Relaxed structures from a DFT study of CH3C(CH)NCCHN adsorbed on Co/Si-terminated CoSi(100)

They can include metastable forms and reference structures, such as a clean host or a free molecule. Learned potentials proposed many of the starting structures, and made any amorphous part.

A slab (C5Co48H5N2Si48), relaxed in rev-vdW-DF2 with the first 48 atoms held:
108
Lattice="12.4992 0 0 -3.1248 9.3744 0 0 0 25" pbc="T T F"
Co 0 2.219 6
Co 6.25 2.219 6
Co 3.125 5.344 6
Co 9.374 5.344 6
Co 0 8.469 6
Co 6.25 8.469 6
Si 0.983 0 6.055
Si 7.232 0 6.055
Si 4.107 3.125 6.055
Si 10.357 3.125 6.055
Si 0.983 6.25 6.055
Si 7.232 6.25 6.055
Si 4.687 0.58 6.874
Si 10.937 0.58 6.874
Co 2.468 1.562 6.929
Co 8.718 1.562 6.929
Si 1.562 3.704 6.874
Si 7.812 3.704 6.874
Co -0.657 4.687 6.929
Co 5.593 4.687 6.929
Si -1.562 6.829 6.874
Si 4.687 6.829 6.874
Co 2.468 7.812 6.929
Co 8.718 7.812 6.929
Co 4.687 2.468 8.21
Co 10.937 2.468 8.21
Co 1.562 5.593 8.21
Co 7.812 5.593 8.21
Co -1.562 8.718 8.21
Co 4.687 8.718 8.21
Si 0.58 1.562 8.264
Si 6.829 1.562 8.264
Si 3.704 4.687 8.264
Si 9.954 4.687 8.264
Si 0.58 7.812 8.264
Si 6.829 7.812 8.264
Co 5.344 0 9.139
Co 11.594 0 9.139
Si 3.125 0.983 9.084
Si 9.374 0.983 9.084
Co 2.219 3.125 9.139
Co 8.469 3.125 9.139
Si 0 4.107 9.084
Si 6.25 4.107 9.084
Co -0.906 6.25 9.139
Co 5.344 6.25 9.139
Si 3.125 7.232 9.084
Si 9.374 7.232 9.084
Co -0.016 2.208 10.432
Co 6.267 2.209 10.426
Co 3.126 5.338 10.414
Co 9.385 5.347 10.433
Co 0.019 8.46 10.418
Co 6.271 8.482 10.426
Si 7.237 0.002 10.486
Si 4.107 3.125 10.474
Si 10.349 3.116 10.546
Si 0.978 6.242 10.487
Si 7.236 6.26 10.478
Si -2.137 9.364 10.475
Si 4.697 0.567 11.299
Si 10.96 0.62 11.318
Co 2.502 1.531 11.276
Si 1.562 3.68 11.325
Si 7.795 3.705 11.299
Co 5.588 4.67 11.283
Si -1.549 6.817 11.299
Si 4.68 6.81 11.292
Co 2.484 7.793 11.3
Co 8.724 7.82 11.332
Co 8.757 1.541 11.37
Co -0.653 4.631 11.366
Co 4.725 2.501 12.591
Co 1.585 5.598 12.579
Co 7.831 5.622 12.599
Co -1.507 8.733 12.584
Co 4.7 8.698 12.601
Si 0.649 1.536 12.706
Si 6.836 1.566 12.785
Si 3.707 4.659 12.819
Si 9.947 4.776 12.818
Si 6.895 7.708 12.847
Si 0.626 7.798 12.848
Co 10.964 2.567 12.892
Si 9.433 0.607 13.415
Co -0.909 6.231 13.411
Co 5.297 6.199 13.412
Co 2.216 9.329 13.405
Si 3.23 0.923 13.477
Co 2.244 2.992 13.456
Co 8.384 3.222 13.464
Si 6.276 4.112 13.459
Si 3.171 7.172 13.472
Si 9.476 7.227 13.501
Co 8.52 9.353 13.461
Si 0.104 4.145 13.681
N 9.424 2.027 14.465
C 11.694 1.241 14.918
C 10.66 2.266 14.993
C 1.175 3.508 15.097
H 1.753 4.316 15.569
H 10.767 3.095 15.705
N 0.204 1.36 15.767
C 1.042 2.346 15.958
H 2.994 2.396 16.872
C 1.942 2.263 17.163
H 1.82 1.298 17.668
H 1.694 3.073 17.867

A slab (C5Co48H5N2Si48), relaxed in rev-vdW-DF2 with the first 48 atoms held:
108
Lattice="12.4992 0 0 -3.1248 9.3744 0 0 0 25" pbc="T T F"
Co 0 2.219 6
Co 6.25 2.219 6
Co 3.125 5.344 6
Co 9.374 5.344 6
Co 0 8.469 6
Co 6.25 8.469 6
Si 0.983 0 6.055
Si 7.232 0 6.055
Si 4.107 3.125 6.055
Si 10.357 3.125 6.055
Si 0.983 6.25 6.055
Si 7.232 6.25 6.055
Si 4.687 0.58 6.874
Si 10.937 0.58 6.874
Co 2.468 1.562 6.929
Co 8.718 1.562 6.929
Si 1.562 3.704 6.874
Si 7.812 3.704 6.874
Co -0.657 4.687 6.929
Co 5.593 4.687 6.929
Si -1.562 6.829 6.874
Si 4.687 6.829 6.874
Co 2.468 7.812 6.929
Co 8.718 7.812 6.929
Co 4.687 2.468 8.21
Co 10.937 2.468 8.21
Co 1.562 5.593 8.21
Co 7.812 5.593 8.21
Co -1.562 8.718 8.21
Co 4.687 8.718 8.21
Si 0.58 1.562 8.264
Si 6.829 1.562 8.264
Si 3.704 4.687 8.264
Si 9.954 4.687 8.264
Si 0.58 7.812 8.264
Si 6.829 7.812 8.264
Co 5.344 0 9.139
Co 11.594 0 9.139
Si 3.125 0.983 9.084
Si 9.374 0.983 9.084
Co 2.219 3.125 9.139
Co 8.469 3.125 9.139
Si 0 4.107 9.084
Si 6.25 4.107 9.084
Co -0.906 6.25 9.139
Co 5.344 6.25 9.139
Si 3.125 7.232 9.084
Si 9.374 7.232 9.084
Co 0.01 2.212 10.426
Co 6.248 2.221 10.406
Co 9.393 5.334 10.421
Co 3.139 5.356 10.432
Co 0.008 8.459 10.43
Co 6.263 8.47 10.44
Si 4.1 3.134 10.475
Si 10.359 3.111 10.506
Si 0.982 6.251 10.504
Si 7.238 6.253 10.479
Si -2.143 9.371 10.496
Si 4.122 9.369 10.484
Si 4.675 0.556 11.317
Si 10.95 0.559 11.32
Co 2.483 1.529 11.314
Si 1.563 3.688 11.304
Si 7.834 3.701 11.284
Co -0.637 4.653 11.323
Co 5.596 4.694 11.307
Si -1.553 6.81 11.305
Si 4.73 6.845 11.306
Co 2.483 7.822 11.337
Co 8.743 7.776 11.302
Co 8.751 1.524 11.354
Si 6.818 1.621 12.621
Co 4.701 2.467 12.582
Co 10.956 2.459 12.629
Co 1.601 5.603 12.636
Co 7.841 5.599 12.586
Co -1.504 8.733 12.616
Co 4.759 8.764 12.702
Si 0.597 1.545 12.849
Si 3.74 4.616 12.818
Si 9.962 4.641 12.848
Si 0.609 7.818 12.864
Si 6.883 7.788 12.852
Co 2.204 3.066 13.415
Si 6.314 4.046 13.44
Co -0.921 6.191 13.407
Si 3.192 7.09 13.353
Co 8.487 9.3 13.416
Si 3.206 0.952 13.499
Co 8.386 3.084 13.481
Si 0.078 4.045 13.483
Co 5.35 6.147 13.492
Si 9.464 7.174 13.466
Co 2.305 9.338 13.571
Si 9.512 0.899 13.7
C 4.1 8.768 14.557
N 6.595 0.492 15.098
C 8.645 1.76 15.129
N 5.111 6.649 15.21
C 7.289 1.566 15.528
C 4.597 7.774 15.55
H 9.242 2.438 15.755
H 5.534 2.701 16.02
C 6.543 2.512 16.423
H 7.067 3.468 16.544
H 4.513 8.072 16.61
H 6.405 2.047 17.413

A slab (C5Co48H5N2Si48), relaxed in rev-vdW-DF2 with the first 48 atoms held:
108
Lattice="12.4992 0 0 -3.1248 9.3744 0 0 0 25" pbc="T T F"
Co 0 2.219 6
Co 6.25 2.219 6
Co 3.125 5.344 6
Co 9.374 5.344 6
Co 0 8.469 6
Co 6.25 8.469 6
Si 0.983 0 6.055
Si 7.232 0 6.055
Si 4.107 3.125 6.055
Si 10.357 3.125 6.055
Si 0.983 6.25 6.055
Si 7.232 6.25 6.055
Si 4.687 0.58 6.874
Si 10.937 0.58 6.874
Co 2.468 1.562 6.929
Co 8.718 1.562 6.929
Si 1.562 3.704 6.874
Si 7.812 3.704 6.874
Co -0.657 4.687 6.929
Co 5.593 4.687 6.929
Si -1.562 6.829 6.874
Si 4.687 6.829 6.874
Co 2.468 7.812 6.929
Co 8.718 7.812 6.929
Co 4.687 2.468 8.21
Co 10.937 2.468 8.21
Co 1.562 5.593 8.21
Co 7.812 5.593 8.21
Co -1.562 8.718 8.21
Co 4.687 8.718 8.21
Si 0.58 1.562 8.264
Si 6.829 1.562 8.264
Si 3.704 4.687 8.264
Si 9.954 4.687 8.264
Si 0.58 7.812 8.264
Si 6.829 7.812 8.264
Co 5.344 0 9.139
Co 11.594 0 9.139
Si 3.125 0.983 9.084
Si 9.374 0.983 9.084
Co 2.219 3.125 9.139
Co 8.469 3.125 9.139
Si 0 4.107 9.084
Si 6.25 4.107 9.084
Co -0.906 6.25 9.139
Co 5.344 6.25 9.139
Si 3.125 7.232 9.084
Si 9.374 7.232 9.084
Co 6.256 2.218 10.425
Co 3.134 5.343 10.415
Co 9.387 5.33 10.423
Co 0.021 8.46 10.415
Co 6.261 8.481 10.422
Si 7.235 0.018 10.497
Co -0.007 2.216 10.454
Si 4.106 3.135 10.479
Si 10.36 3.103 10.543
Si 0.978 6.243 10.494
Si 7.233 6.259 10.472
Si -2.142 9.372 10.479
Si 4.687 0.571 11.295
Si 10.945 0.566 11.332
Co 2.493 1.531 11.29
Si 1.572 3.688 11.307
Si 7.803 3.711 11.307
Co 5.598 4.676 11.299
Si -1.545 6.811 11.282
Si 4.688 6.821 11.292
Co 2.49 7.795 11.307
Co 8.74 7.792 11.294
Co 8.756 1.573 11.357
Co -0.647 4.622 11.413
Co 4.71 2.509 12.593
Co 1.593 5.605 12.588
Co 7.83 5.648 12.586
Co -1.503 8.715 12.576
Co 4.706 8.728 12.627
Si 9.934 4.738 12.74
Si 0.699 1.524 12.833
Si 6.78 1.636 12.806
Co 11.021 2.417 12.845
Si 3.73 4.694 12.839
Si 0.612 7.795 12.833
Si 6.857 7.807 12.787
Co 2.247 3.074 13.404
Co 5.321 6.223 13.41
Co 2.198 9.338 13.401
Co 8.58 9.257 13.439
Si 3.218 0.942 13.47
Co 8.451 3.153 13.517
Si 6.326 4.121 13.484
Co -0.949 6.252 13.481
Si 3.19 7.184 13.464
Si 9.464 7.176 13.47
Si 9.006 0.978 13.572
Si 0.163 4.064 13.653
N 10.579 0.987 14.413
C 10.821 2.215 14.956
C 9.747 3.218 14.96
C -0.447 5.094 15.105
H 0.389 5.656 15.55
H 11.681 2.32 15.63
N 9.896 4.215 15.815
C -1.567 4.997 16.009
H -1.477 6.926 16.961
C -1.575 5.865 17.238
H 9.999 5.723 17.807
H -0.713 5.617 17.877

A slab (C5Co48H5N2Si48), relaxed in rev-vdW-DF2 with the first 48 atoms held:
108
Lattice="12.4992 0 0 -3.1248 9.3744 0 0 0 25" pbc="T T F"
Co 0 2.219 6
Co 6.25 2.219 6
Co 3.125 5.344 6
Co 9.374 5.344 6
Co 0 8.469 6
Co 6.25 8.469 6
Si 0.983 0 6.055
Si 7.232 0 6.055
Si 4.107 3.125 6.055
Si 10.357 3.125 6.055
Si 0.983 6.25 6.055
Si 7.232 6.25 6.055
Si 4.687 0.58 6.874
Si 10.937 0.58 6.874
Co 2.468 1.562 6.929
Co 8.718 1.562 6.929
Si 1.562 3.704 6.874
Si 7.812 3.704 6.874
Co -0.657 4.687 6.929
Co 5.593 4.687 6.929
Si -1.562 6.829 6.874
Si 4.687 6.829 6.874
Co 2.468 7.812 6.929
Co 8.718 7.812 6.929
Co 4.687 2.468 8.21
Co 10.937 2.468 8.21
Co 1.562 5.593 8.21
Co 7.812 5.593 8.21
Co -1.562 8.718 8.21
Co 4.687 8.718 8.21
Si 0.58 1.562 8.264
Si 6.829 1.562 8.264
Si 3.704 4.687 8.264
Si 9.954 4.687 8.264
Si 0.58 7.812 8.264
Si 6.829 7.812 8.264
Co 5.344 0 9.139
Co 11.594 0 9.139
Si 3.125 0.983 9.084
Si 9.374 0.983 9.084
Co 2.219 3.125 9.139
Co 8.469 3.125 9.139
Si 0 4.107 9.084
Si 6.25 4.107 9.084
Co -0.906 6.25 9.139
Co 5.344 6.25 9.139
Si 3.125 7.232 9.084
Si 9.374 7.232 9.084
Co 0.012 2.218 10.418
Co 6.281 2.227 10.419
Co 3.138 5.349 10.392
Co 9.392 5.336 10.431
Co 0.004 8.476 10.428
Co 6.264 8.46 10.426
Si 4.122 3.122 10.464
Si 10.365 3.116 10.505
Si 7.234 6.241 10.508
Si 0.972 6.261 10.469
Si -2.144 9.373 10.507
Si 4.111 9.373 10.492
Si 4.683 0.563 11.302
Si 10.951 0.556 11.31
Co 8.741 1.525 11.316
Co 2.458 1.572 11.345
Si 1.563 3.689 11.292
Si 7.839 3.691 11.305
Si -1.544 6.811 11.332
Si 4.691 6.832 11.3
Co 2.471 7.806 11.296
Co 8.734 7.771 11.331
Co -0.639 4.65 11.374
Co 5.633 4.67 11.352
Co 4.741 2.456 12.541
Co 1.58 5.614 12.532
Co 11.008 2.46 12.622
Si 3.684 4.705 12.6
Co 7.839 5.598 12.641
Co -1.517 8.749 12.628
Co 4.72 8.712 12.616
Si 6.861 1.547 12.841
Si 9.968 4.672 12.801
Si 0.601 7.801 12.844
Si 0.65 1.55 12.935
Si 6.823 7.746 12.867
Co 8.482 3.059 13.415
Co 2.194 9.341 13.426
Co 8.458 9.298 13.41
Si 9.473 0.924 13.463
Si 3.215 0.98 13.508
Co 2.328 3.148 13.531
Co -0.893 6.217 13.489
Co 5.178 6.193 13.542
Si 3.134 7.221 13.483
Si 9.48 7.183 13.489
Si 0.147 3.981 13.556
Si 6.392 4.034 13.574
N 5.118 4.659 14.736
C 2.678 4.103 15.148
C -0.29 4.772 15.173
C 4.159 3.918 15.257
H -1.316 4.805 15.557
H 4.449 2.979 15.756
N 2.028 4.772 16.05
C 0.683 5.005 16.149
C 0.288 5.531 17.501
H -0.796 5.675 17.585
H 0.792 6.494 17.681
H 0.633 4.845 18.29

A slab (C5Co48H5N2Si48), relaxed in rev-vdW-DF2 with the first 48 atoms held:
108
Lattice="12.4992 0 0 -3.1248 9.3744 0 0 0 25" pbc="T T F"
Co 0 2.219 6
Co 6.25 2.219 6
Co 3.125 5.344 6
Co 9.374 5.344 6
Co 0 8.469 6
Co 6.25 8.469 6
Si 0.983 0 6.055
Si 7.232 0 6.055
Si 4.107 3.125 6.055
Si 10.357 3.125 6.055
Si 0.983 6.25 6.055
Si 7.232 6.25 6.055
Si 4.687 0.58 6.874
Si 10.937 0.58 6.874
Co 2.468 1.562 6.929
Co 8.718 1.562 6.929
Si 1.562 3.704 6.874
Si 7.812 3.704 6.874
Co -0.657 4.687 6.929
Co 5.593 4.687 6.929
Si -1.562 6.829 6.874
Si 4.687 6.829 6.874
Co 2.468 7.812 6.929
Co 8.718 7.812 6.929
Co 4.687 2.468 8.21
Co 10.937 2.468 8.21
Co 1.562 5.593 8.21
Co 7.812 5.593 8.21
Co -1.562 8.718 8.21
Co 4.687 8.718 8.21
Si 0.58 1.562 8.264
Si 6.829 1.562 8.264
Si 3.704 4.687 8.264
Si 9.954 4.687 8.264
Si 0.58 7.812 8.264
Si 6.829 7.812 8.264
Co 5.344 0 9.139
Co 11.594 0 9.139
Si 3.125 0.983 9.084
Si 9.374 0.983 9.084
Co 2.219 3.125 9.139
Co 8.469 3.125 9.139
Si 0 4.107 9.084
Si 6.25 4.107 9.084
Co -0.906 6.25 9.139
Co 5.344 6.25 9.139
Si 3.125 7.232 9.084
Si 9.374 7.232 9.084
Co -0.001 2.207 10.424
Co 6.255 2.211 10.424
Co 3.129 5.346 10.414
Co 9.402 5.346 10.414
Co 0.017 8.468 10.418
Si 0.971 0.006 10.489
Si 7.239 0.003 10.523
Si 4.103 3.13 10.477
Si 10.359 3.109 10.492
Si 7.248 6.25 10.458
Si 0.987 6.264 10.494
Co 6.255 8.462 10.477
Si 7.801 3.718 11.25
Si 4.677 0.587 11.284
Co 2.465 1.544 11.303
Co 8.736 1.559 11.345
Si 1.56 3.681 11.291
Co -0.627 4.64 11.303
Co 5.594 4.695 11.29
Si -1.542 6.815 11.279
Si 4.672 6.822 11.31
Co 2.516 7.797 11.337
Si 10.931 0.557 11.383
Co 8.74 7.785 11.36
Co 4.698 2.515 12.598
Co 10.982 2.501 12.637
Co 1.594 5.592 12.608
Co 7.868 5.606 12.577
Co -1.534 8.722 12.572
Co 4.705 8.698 12.742
Si 6.827 1.643 12.781
Si 3.714 4.661 12.769
Si 10.007 4.697 12.841
Si 6.907 7.641 12.769
Si 0.564 7.869 12.844
Si 0.608 1.561 12.882
Co -0.843 6.178 13.345
Co 5.306 0.015 13.365
Co 2.199 3.084 13.418
Co 8.362 3.253 13.383
Si 6.281 4.099 13.447
Si 3.194 0.971 13.475
Si 0.095 4.046 13.477
Co 5.286 6.165 13.481
Si 9.551 7.068 13.524
Co 8.558 9.362 13.546
Si 2.874 7.157 13.565
Si 9.371 1.377 13.662
N 6.982 8.401 14.441
C 5.761 9.168 14.458
N 4.285 7.181 14.684
C 4.503 8.574 14.788
C 9.208 8.03 15.075
H 3.739 9.174 15.308
C 7.97 8.586 15.408
H -2.458 8.225 15.758
H 10.115 0.756 16.566
C 7.619 9.24 16.707
H 11.66 0.155 17.235
H 7.059 8.532 17.341
